Relaxed structures: Ni(111) on ZrN(001) (rock salt structure)

The metal film is strained to fit the substrate, and the learned potential PET-MAD placed it. DFT then relaxed the substrate's upper half and the film's two nearest planes, with the rest of the film rigid.

The substrate's slab alone (24 N and 24 Zr atoms), relaxed in r2SCAN+rVV10:
48
Lattice="3.2365 6.4731 0 -6.4731 6.4731 0 0 0 26.4037" pbc="T T F"
N 0 -0.001 5.5
N -3.236 3.236 5.5
N 0 3.236 5.5
N -3.236 6.473 5.5
N 0 6.473 5.5
N -3.236 9.709 5.5
Zr -1.618 1.618 5.649
Zr -4.855 4.855 5.649
Zr -1.618 4.854 5.649
Zr 1.618 4.854 5.649
Zr -4.855 8.091 5.649
Zr -1.618 8.091 5.649
Zr 0 0 7.828
N -1.618 1.618 7.828
Zr -3.236 3.237 7.828
Zr 0 3.236 7.828
N -4.855 4.855 7.828
N -1.618 4.855 7.828
N 1.618 4.855 7.828
Zr -3.236 6.473 7.828
Zr 0 6.473 7.828
N -4.855 8.091 7.828
N -1.618 8.091 7.828
Zr -3.236 9.71 7.828
N -0.001 3.236 10.145
Zr -1.619 4.854 10.095
Zr 1.617 4.854 10.095
N -3.237 6.472 10.145
N -0.001 6.472 10.145
N 3.236 6.472 10.145
Zr -4.856 8.09 10.095
Zr -1.619 8.09 10.095
Zr 1.617 8.09 10.095
N -3.237 9.709 10.145
N -0.001 9.709 10.145
Zr -1.619 11.327 10.095
Zr -0.001 3.235 12.297
Zr -3.237 6.472 12.297
Zr -0.001 6.472 12.297
Zr 3.236 6.472 12.297
Zr -3.237 9.708 12.297
Zr -0.001 9.708 12.297
N -1.62 4.853 12.443
N 1.617 4.853 12.443
N -4.856 8.09 12.443
N -1.62 8.09 12.443
N 1.617 8.09 12.443
N -1.62 11.326 12.443

The strained film alone (48 Ni atoms), relaxed in r2SCAN+rVV10:
48
Lattice="3.2365 6.4731 0 -6.4731 6.4731 0 0 0 26.4037" pbc="T T F"
Ni -1.313 1.466 14.769
Ni -2.662 3.623 14.769
Ni -0.234 3.623 14.769
Ni -4.01 5.781 14.769
Ni -1.583 5.781 14.769
Ni 0.845 5.781 14.769
Ni -5.359 7.939 14.769
Ni -2.931 7.939 14.769
Ni -0.504 7.939 14.769
Ni -4.28 10.096 14.769
Ni -1.853 10.096 14.769
Ni -3.201 12.254 14.769
Ni -0.091 0.73 16.745
Ni -1.439 2.888 16.745
Ni 0.988 2.888 16.745
Ni -2.788 5.046 16.745
Ni -0.36 5.046 16.745
Ni 2.067 5.046 16.745
Ni -4.136 7.204 16.745
Ni -1.709 7.204 16.745
Ni 0.718 7.204 16.745
Ni -3.058 9.361 16.745
Ni -0.63 9.361 16.745
Ni -1.979 11.519 16.745
Ni -0.222 2.152 18.729
Ni -3.998 4.309 18.729
Ni -1.571 4.309 18.729
Ni 0.857 4.309 18.729
Ni -5.347 6.467 18.729
Ni -2.919 6.467 18.729
Ni -0.492 6.467 18.729
Ni 1.936 6.467 18.729
Ni -4.268 8.625 18.729
Ni -1.84 8.625 18.729
Ni 0.587 8.625 18.729
Ni -3.189 10.782 18.729
Ni -1.391 1.432 20.73
Ni -2.74 3.59 20.73
Ni -0.312 3.59 20.73
Ni -4.088 5.748 20.73
Ni -1.661 5.748 20.73
Ni 0.767 5.748 20.73
Ni -5.437 7.905 20.73
Ni -3.009 7.905 20.73
Ni -0.582 7.905 20.73
Ni -4.358 10.063 20.73
Ni -1.93 10.063 20.73
Ni -3.279 12.221 20.73
